Relaxed structures: P41212 MgAs4(100) on P4mm BaTiO3(110)

1 cell of MgAs4(100) on 4 of BaTiO3(110), with [010] along [1-10]; the film is strained by +4.1% and +1.9% in the plane and −2.5% along its normal. The learned potential PET-MAD placed the film on the substrate, for up to three pairs of terminations. DFT then relaxed up to 6 Å on each side of the interface, with the rest of the substrate held and the rest of the film rigid, and the same atoms of each slab alone.

The strained slab of P41212 MgAs4(100) alone (72 As and 18 Mg atoms), relaxed in r2SCAN+rVV10:
90
Lattice="0 5.6231 0 -16.1516 0 0 0 0 38.4" pbc="T T F"
As -14.511 4.291 7.091
Mg -12.343 2.754 7.358
As -10.175 4.029 7.799
As -13.225 0.39 8.273
As -0.598 1.439 8.357
As -15.668 3.516 9.078
As -2.6 0.923 9.437
Mg -8.724 2.405 9.362
As -11.578 4.749 9.645
As -6.568 0.689 9.707
As -14.563 1.489 10.05
As -3.738 2.932 10.231
As -10.659 1.142 10.654
As -7.706 4.493 10.881
Mg -0.517 5.541 11.082
As -5.318 1.573 11.6
Mg -12.546 2.803 11.654
As -2.459 3.943 12.051
As -9.3 0.082 12.344
As -14.568 4.436 12.462
As -6.487 3.426 12.709
As -1.197 2.071 12.942
As -10.522 3.779 13.128
As -13.327 0.655 13.514
Mg -4.454 4.992 13.633
Mg -8.508 2.18 14.195
As -15.806 3.461 14.325
As -2.484 0.983 14.715
As -11.778 4.902 14.9
As -6.475 0.519 15.097
As -14.58 1.624 15.372
As -3.717 2.883 15.574
As -10.522 1.169 15.77
As -7.715 4.304 16.14
Mg -0.45 5.589 16.27
Mg -12.544 2.776 16.826
As -5.254 1.495 16.972
As -2.426 3.971 17.343
As -9.258 0.052 17.541
As -14.571 4.439 17.729
As -6.476 3.335 18.011
As -1.197 2.071 18.209
As -10.522 3.779 18.395
As -13.327 0.655 18.781
Mg -4.454 4.992 18.901
Mg -8.508 2.18 19.463
As -15.806 3.461 19.593
As -2.484 0.983 19.983
As -11.778 4.902 20.167
As -6.475 0.519 20.365
As -14.58 1.624 20.64
As -3.717 2.883 20.842
As -10.522 1.169 21.038
As -7.715 4.304 21.407
Mg -0.45 5.589 21.537
Mg -12.544 2.776 22.094
As -5.254 1.495 22.239
As -2.426 3.971 22.611
As -9.258 0.052 22.808
As -14.571 4.439 22.997
As -6.476 3.335 23.279
As -1.197 2.071 23.477
As -10.522 3.779 23.663
As -13.327 0.655 24.049
Mg -4.454 4.992 24.168
Mg -8.508 2.18 24.73
As -15.806 3.461 24.86
As -2.484 0.983 25.251
As -11.778 4.902 25.435
As -6.475 0.519 25.632
As -14.569 1.632 25.89
As -3.735 2.88 25.999
As -10.508 1.151 26.347
As -7.671 4.289 26.712
Mg -0.428 0.007 26.81
Mg -12.573 2.724 27.385
As -5.271 1.602 27.458
As -2.376 3.941 27.667
As -9.194 0.049 28.119
As -14.636 4.346 28.265
As -6.446 3.39 28.61
As -1.454 1.953 28.736
As -10.721 3.964 28.988
Mg -4.304 5.138 28.962
As -13.543 0.639 29.36
As -15.954 3.298 30.035
As -11.523 0.013 30.401
As -2.913 1.169 30.52
Mg -0.665 0.048 30.968
As -14.702 1.626 31.266

The interface (72 As, 28 Ba, 18 Mg, 84 O and 28 Ti atoms), relaxed in r2SCAN+rVV10:
230
Lattice="0 5.6231 0 -16.1516 0 0 0 0 60.48" pbc="T T F"
O -14.178 1.396 7.577
O -10.14 1.396 7.577
O -6.103 1.396 7.577
O -2.065 1.396 7.577
Ba -12.116 5.618 8.598
Ba -8.078 5.618 8.598
Ba -4.04 5.618 8.598
Ba -0.002 5.618 8.598
Ti -14.093 2.592 8.841
Ti -10.055 2.592 8.841
Ti -6.017 2.592 8.841
Ti -1.979 2.592 8.841
O -12.187 2.929 8.76
O -8.149 2.929 8.76
O -4.111 2.929 8.76
O -0.073 2.929 8.76
O -14.195 4.353 10.084
O -10.158 4.353 10.084
O -6.12 4.353 10.084
O -2.082 4.353 10.084
O -14.167 1.456 10.247
O -10.129 1.456 10.247
O -6.091 1.456 10.247
O -2.053 1.456 10.247
Ba -16.135 2.79 11.597
Ba -12.098 2.79 11.597
Ba -8.06 2.79 11.597
Ba -4.022 2.79 11.597
Ti -14.048 5.542 11.553
Ti -10.01 5.542 11.553
Ti -5.972 5.542 11.553
Ti -1.935 5.542 11.553
O -12.204 5.612 11.551
O -8.167 5.612 11.551
O -4.129 5.612 11.551
O -0.091 5.612 11.551
O -14.177 1.406 12.979
O -10.139 1.406 12.979
O -6.101 1.406 12.979
O -2.063 1.406 12.979
O -14.177 4.217 12.979
O -10.139 4.217 12.979
O -6.101 4.217 12.979
O -2.063 4.217 12.979
Ba -16.139 0 14.385
Ba -12.101 0 14.385
Ba -8.063 0 14.385
Ba -4.025 0 14.385
Ti -14.064 2.812 14.385
O -12.198 2.812 14.385
Ti -10.026 2.812 14.385
O -8.161 2.812 14.385
Ti -5.989 2.812 14.385
O -4.123 2.812 14.385
Ti -1.951 2.812 14.385
O -0.085 2.812 14.385
O -14.177 1.406 15.791
O -10.139 1.406 15.791
O -6.101 1.406 15.791
O -2.063 1.406 15.791
O -14.177 4.217 15.791
O -10.139 4.217 15.791
O -6.101 4.217 15.791
O -2.063 4.217 15.791
Ti -14.064 0 17.197
O -12.198 0 17.197
Ti -10.026 0 17.197
O -8.161 0 17.197
Ti -5.989 0 17.197
O -4.123 0 17.197
Ti -1.951 0 17.197
O -0.085 0 17.197
Ba -16.139 2.812 17.197
Ba -12.101 2.812 17.197
Ba -8.063 2.812 17.197
Ba -4.025 2.812 17.197
O -14.177 1.406 18.602
O -10.139 1.406 18.602
O -6.101 1.406 18.602
O -2.063 1.406 18.602
O -14.177 4.217 18.602
O -10.139 4.217 18.602
O -6.101 4.217 18.602
O -2.063 4.217 18.602
Ba -16.139 0 20.008
Ba -12.101 0 20.008
Ba -8.063 0 20.008
Ba -4.025 0 20.008
Ti -14.064 2.812 20.008
O -12.198 2.812 20.008
Ti -10.026 2.812 20.008
O -8.161 2.812 20.008
Ti -5.989 2.812 20.008
O -4.123 2.812 20.008
Ti -1.951 2.812 20.008
O -0.085 2.812 20.008
O -14.187 1.452 21.391
O -10.143 1.454 21.39
O -6.096 1.457 21.385
O -2.073 1.457 21.387
O -14.181 4.25 21.434
O -10.133 4.25 21.442
O -6.095 4.246 21.462
O -2.061 4.25 21.461
O -12.22 0.047 22.828
O -8.142 0.05 22.799
O -0.088 0.056 22.829
Ba -12.111 2.837 22.804
Ba -8.058 2.832 22.799
Ba -4.042 2.823 22.785
Ba -0.013 2.835 22.791
Ti -14.075 5.611 22.808
Ti -9.968 5.588 22.824
O -4.131 0.021 22.871
Ti -5.986 5.567 22.867
Ti -1.933 5.574 22.86
O -10.104 1.504 24.133
O -6.081 1.527 24.128
O -2.088 1.521 24.128
O -14.185 1.523 24.156
O -14.188 4.388 24.273
O -10.078 4.386 24.29
O -6.14 4.424 24.367
O -2.024 4.42 24.356
Ti -6.087 2.628 25.547
Ti -2.092 2.64 25.539
Ti -10.067 2.681 25.509
Ti -14.277 2.764 25.524
O -0.028 2.927 25.607
O -12.047 3.033 25.616
O -4.066 2.966 25.609
Ba -12.161 5.619 25.604
O -8.109 2.896 25.651
Ba -4.057 0.035 25.806
Ba -16.104 0.082 25.92
Ba -8.16 0.043 26.073
O -6.065 1.421 26.802
O -2.032 1.45 26.807
O -10.337 1.497 26.831
O -13.943 1.634 26.836
Mg -12.089 2.495 27.605
As -14.086 4.213 28.252
As -9.87 3.977 28.584
As -12.758 0.386 29.135
As -8.664 2.038 29.505
Mg -15.701 3.332 30.132
As -11.101 4.793 30.462
As -13.85 1.621 30.889
As -1.781 2.108 31.07
As -7.316 3.287 31.146
As -9.845 1.05 31.42
As -5.788 1.656 31.646
As -15.142 5.445 31.785
As -2.966 4.016 32.07
Mg -11.818 2.719 32.326
Mg -7.864 5.559 32.903
As -0.576 1.238 33.022
As -4.517 2.693 33.496
As -13.811 4.331 33.47
As -9.827 3.873 33.783
As -1.779 4.963 34.012
As -12.597 0.646 34.257
As -5.771 4.562 34.443
As -8.576 2.063 34.829
Mg -15.854 3.348 34.948
Mg -3.756 0.537 35.51
As -11.055 4.88 35.64
As -13.884 1.734 36.031
As -7.026 3.439 36.215
As -1.723 2.198 36.412
As -9.829 1.093 36.688
As -15.117 5.458 36.889
As -5.77 1.548 37.085
As -2.963 4.037 37.455
Mg -11.85 2.751 37.585
Mg -7.792 5.564 38.141
As -0.503 1.222 38.287
As -13.826 4.369 38.659
As -4.507 2.665 38.856
As -9.819 3.902 39.044
As -1.725 5.005 39.326
As -12.597 0.646 39.524
As -5.771 4.562 39.711
As -8.576 2.063 40.097
Mg -15.854 3.348 40.216
Mg -3.756 0.537 40.778
As -11.055 4.88 40.908
As -13.884 1.734 41.298
As -7.026 3.439 41.482
As -1.723 2.198 41.68
As -9.829 1.093 41.955
As -15.117 5.458 42.157
As -5.77 1.548 42.353
As -2.963 4.037 42.722
Mg -11.85 2.751 42.852
Mg -7.792 5.564 43.409
As -0.503 1.222 43.555
As -13.826 4.369 43.926
As -4.507 2.665 44.124
As -9.819 3.902 44.312
As -1.725 5.005 44.594
As -12.597 0.646 44.792
As -5.771 4.562 44.978
As -8.576 2.063 45.364
Mg -15.854 3.348 45.484
Mg -3.756 0.537 46.045
As -11.055 4.88 46.175
As -13.884 1.734 46.566
As -7.026 3.439 46.75
As -1.723 2.198 46.947
As -9.824 1.076 47.211
As -5.8 1.522 47.539
As -15.101 5.455 47.461
As -2.93 4.094 47.939
Mg -11.808 2.703 48.142
Mg -7.825 5.542 48.675
As -0.502 1.236 48.862
As -4.501 2.705 49.209
As -13.709 4.478 49.187
As -9.763 3.848 49.568
As -12.42 0.636 49.92
As -1.767 5.033 49.87
As -5.793 4.482 50.154
As -8.515 2.011 50.558
Mg -3.977 0.633 50.858
As -11.023 4.915 51.386
As -6.802 3.183 51.961
As -9.757 1.094 52.439
Mg -7.378 0.034 52.798
As -5.32 1.584 52.931

The strained slab of P41212 MgAs4(100) alone (72 As and 18 Mg atoms), relaxed in r2SCAN+rVV10:
90
Lattice="0 5.6231 0 -16.1516 0 0 0 0 38.4" pbc="T T F"
As -14.278 4.459 6.699
Mg -12.234 2.884 6.852
As -9.841 3.936 7.251
As -12.807 0.427 7.711
As -8.625 2.049 8.259
Mg -15.64 3.446 8.756
As -11.112 4.842 9.098
As -13.822 1.68 9.547
As -1.717 2.199 9.77
As -7.335 3.288 9.949
As -9.851 1.064 10.133
As -5.73 1.71 10.349
As -15.112 5.512 10.47
As -2.924 4.078 10.777
Mg -11.813 2.763 11.022
Mg -7.849 5.603 11.615
As -0.535 1.307 11.717
As -4.467 2.739 12.208
As -13.798 4.377 12.155
As -9.803 3.908 12.479
As -1.736 5.027 12.714
As -12.575 0.679 12.953
As -5.749 4.595 13.139
As -8.554 2.096 13.525
Mg -15.832 3.381 13.644
Mg -3.734 0.571 14.206
As -11.033 4.913 14.336
As -13.862 1.767 14.726
As -7.005 3.472 14.911
As -1.701 2.231 15.108
As -9.807 1.126 15.383
As -15.096 5.491 15.585
As -5.748 1.581 15.781
As -2.941 4.07 16.151
Mg -11.829 2.785 16.28
Mg -7.77 5.597 16.837
As -0.481 1.256 16.983
As -13.804 4.402 17.354
As -4.485 2.698 17.552
As -9.797 3.935 17.74
As -1.703 5.038 18.022
As -12.575 0.679 18.22
As -5.749 4.595 18.406
As -8.554 2.096 18.792
Mg -15.832 3.381 18.912
Mg -3.734 0.571 19.474
As -11.033 4.913 19.604
As -13.862 1.767 19.994
As -7.005 3.472 20.178
As -1.701 2.231 20.375
As -9.807 1.126 20.651
As -15.096 5.491 20.853
As -5.748 1.581 21.049
As -2.941 4.07 21.418
Mg -11.829 2.785 21.548
Mg -7.77 5.597 22.105
As -0.481 1.256 22.25
As -13.804 4.402 22.622
As -4.485 2.698 22.819
As -9.797 3.935 23.008
As -1.703 5.038 23.29
As -12.575 0.679 23.488
As -5.749 4.595 23.674
As -8.554 2.096 24.06
Mg -15.832 3.381 24.179
Mg -3.734 0.571 24.741
As -11.033 4.913 24.871
As -13.862 1.767 25.262
As -7.005 3.472 25.446
As -1.701 2.231 25.643
As -9.802 1.109 25.907
As -5.778 1.555 26.235
As -15.079 5.488 26.157
As -2.908 4.127 26.635
Mg -11.787 2.736 26.838
Mg -7.804 5.575 27.371
As -0.481 1.269 27.558
As -4.479 2.738 27.905
As -13.687 4.511 27.883
As -9.742 3.881 28.264
As -12.398 0.669 28.616
As -1.745 5.066 28.565
As -5.772 4.515 28.85
As -8.493 2.044 29.254
Mg -3.955 0.666 29.553
As -11.001 4.948 30.082
As -6.78 3.216 30.656
As -9.735 1.127 31.135
Mg -7.356 0.067 31.494
As -5.298 1.617 31.627
